Relaxed structures: K0.5Ag0.5Ta0.5Nb0.5O3/SrHf0.75Ti0.25O3 on K0.5Ag0.5Ta0.5Nb0.5O3(001)

Each layer is strained to the substrate's lattice, and an alloy is one ordered cell. In a superlattice, the layers' middles were held while the interfaces relaxed.

Bulk SrHf0.75Ti0.25O3, strained in its (001) plane, started from a⁻a⁻c⁺ tilts (SrHf0.75Ti0.25O3), relaxed in r2SCAN:
{"group": "P-1", "cell": {"a": 5.601, "b": 5.601, "c": 8.219, "alpha": 90.03, "beta": 90.05, "gamma": 90.0}, "sites": [["Hf", "1a", 0, 0, 0], ["Hf", "1b", 0, 0, 0.5], ["Hf", "1e", 0.5, 0.5, 0], ["O", "2i", 0.0476, 0.9915, 0.7489], ["O", "2i", 0.1925, 0.6922, 0.0243], ["O", "2i", 0.2335, 0.7193, 0.4761], ["O", "2i", 0.2809, 0.2331, 0.4766], ["O", "2i", 0.3078, 0.1925, 0.0237], ["O", "2i", 0.4548, 0.4927, 0.7431], ["Sr", "2i", 0.0013, 0.4838, 0.2574], ["Sr", "2i", 0.4985, 0.9814, 0.2575], ["Ti", "1h", 0.5, 0.5, 0.5]]}

Bulk SrHf0.75Ti0.25O3, strained in its (001) plane, started from a⁻a⁻c⁻ tilts (SrHf0.75Ti0.25O3), relaxed in r2SCAN:
{"group": "P-1", "cell": {"a": 5.601, "b": 5.601, "c": 8.261, "alpha": 90.0, "beta": 90.0, "gamma": 90.0}, "sites": [["Hf", "1a", 0, 0, 0], ["Hf", "1b", 0, 0, 0.5], ["Hf", "1e", 0.5, 0.5, 0], ["O", "2i", 0.0001, 0.9998, 0.2511], ["O", "2i", 0.1862, 0.3141, 0.0001], ["O", "2i", 0.2164, 0.7022, 0.5001], ["O", "2i", 0.2978, 0.2164, 0.4999], ["O", "2i", 0.3141, 0.8138, 0.9999], ["O", "2i", 0.4999, 0.5002, 0.2569], ["Sr", "2i", 0, 0.5, 0.2563], ["Sr", "2i", 0.5, 0, 0.2563], ["Ti", "1h", 0.5, 0.5, 0.5]]}

A superlattice of the two layers (6 Ag, 10 Hf, 5 K, 5 Nb, 72 O, 13 Sr, 6 Ta and 3 Ti atoms), relaxed in r2SCAN:
120
Lattice="5.601 0 0 0 5.601 0 0 0.001 48.7518" pbc="T T T"
O 4.518 3.949 0.025
Ta 0.024 5.584 0.004
O 0.063 0.096 1.956
O 2.673 2.749 2.021
Ag 0.065 2.793 1.965
K 2.844 5.578 1.993
O 4.219 4.182 3.916
Nb 0.085 0.004 4.001
O 4.15 1.355 3.977
Ta 2.884 2.791 3.963
O 1.413 4.24 3.982
O 1.344 1.443 4.057
Ag 0.034 2.807 5.984
O 2.801 2.821 5.974
K 2.821 5.599 5.979
O 5.583 5.573 5.975
Ta 0 0 7.965
O 1.4 1.4 7.963
O 4.2 1.398 7.958
Nb 2.801 2.8 7.965
O 1.401 4.203 7.972
O 4.201 4.201 7.968
K 2.801 0 9.957
O 5.599 0.008 9.955
Ag 0 2.8 9.957
O 2.804 2.795 9.959
Nb 0 0 11.948
Ta 2.801 2.801 11.948
O 1.402 4.202 11.941
O 4.2 4.201 11.945
O 1.401 1.4 11.95
O 4.199 1.399 11.955
K 2.801 0 13.939
Ag 0 2.801 13.939
O 2.797 2.806 13.937
O 0.003 5.593 13.941
O 1.379 1.431 15.93
O 4.197 1.406 15.902
Nb 2.814 2.733 15.932
O 4.201 4.21 15.927
Ta 0.009 5.53 15.925
O 1.42 4.231 15.952
O 5.566 0.049 17.913
Ag 0.039 2.733 17.908
O 2.831 2.786 17.925
K 2.822 5.571 17.886
O 1.231 4.026 19.844
O 1.576 1.2 19.91
Ta 2.873 2.777 19.928
Nb 0.079 5.562 19.908
O 4.316 1.514 19.967
O 4.005 4.365 19.996
O 0.072 0.03 21.856
O 2.674 2.776 21.873
Sr 2.839 5.584 21.953
Ag 0.058 2.742 22.08
O 4.564 3.836 23.91
O 3.867 1.033 23.979
Hf 2.814 2.793 24.017
O 1.784 4.55 24.021
Hf 0.018 5.583 23.973
O 1.12 1.68 24.183
O 5.517 5.504 26.047
Sr 2.808 0.009 26.094
Sr 5.594 2.81 26.112
O 2.895 2.857 26.11
O 1.65 1.23 28.044
Hf 5.599 0 28.1
O 4.381 1.659 28.117
Ti 2.81 2.815 28.115
O 1.222 3.94 28.104
O 3.934 4.387 28.18
Sr 2.787 0.021 30.116
Sr 0.003 2.804 30.115
O 2.778 2.769 30.114
O 0.034 0.015 30.158
Hf 0 0 32.23
O 3.842 1.043 32.23
O 1.043 1.76 32.231
Hf 2.801 2.801 32.23
O 4.558 3.842 32.229
O 1.76 4.558 32.231
Sr 2.801 0 34.347
Sr 0 2.801 34.347
O 5.6 5.601 34.305
O 2.802 2.801 34.352
Hf 0 0.001 36.361
O 1.668 1.212 36.36
O 4.389 1.669 36.361
Ti 2.801 2.801 36.361
O 1.212 3.933 36.36
O 3.933 4.39 36.362
O 0.001 0.001 38.417
Sr 2.801 0.001 38.374
Sr 0 2.801 38.374
O 2.8 2.801 38.369
Hf 0.003 0.004 40.493
O 3.844 1.044 40.49
O 1.038 1.766 40.467
Hf 2.797 2.799 40.489
O 4.552 3.85 40.52
O 1.76 4.559 40.491
O 0.054 0.038 42.57
Sr 2.79 0.018 42.602
O 2.765 2.749 42.609
Sr 0.004 2.799 42.609
O 3.94 4.385 44.526
O 4.386 1.654 44.618
Ti 2.812 2.808 44.616
O 1.222 3.937 44.621
Hf 0.002 5.596 44.626
O 1.652 1.225 44.704
Sr 0.004 2.803 46.626
O 2.903 2.878 46.599
Sr 2.813 5.591 46.607
O 5.517 5.483 46.693
O 1.207 1.53 48.48
O 4.041 1.122 48.563
O 1.615 4.435 48.557
Hf 2.822 2.785 48.713
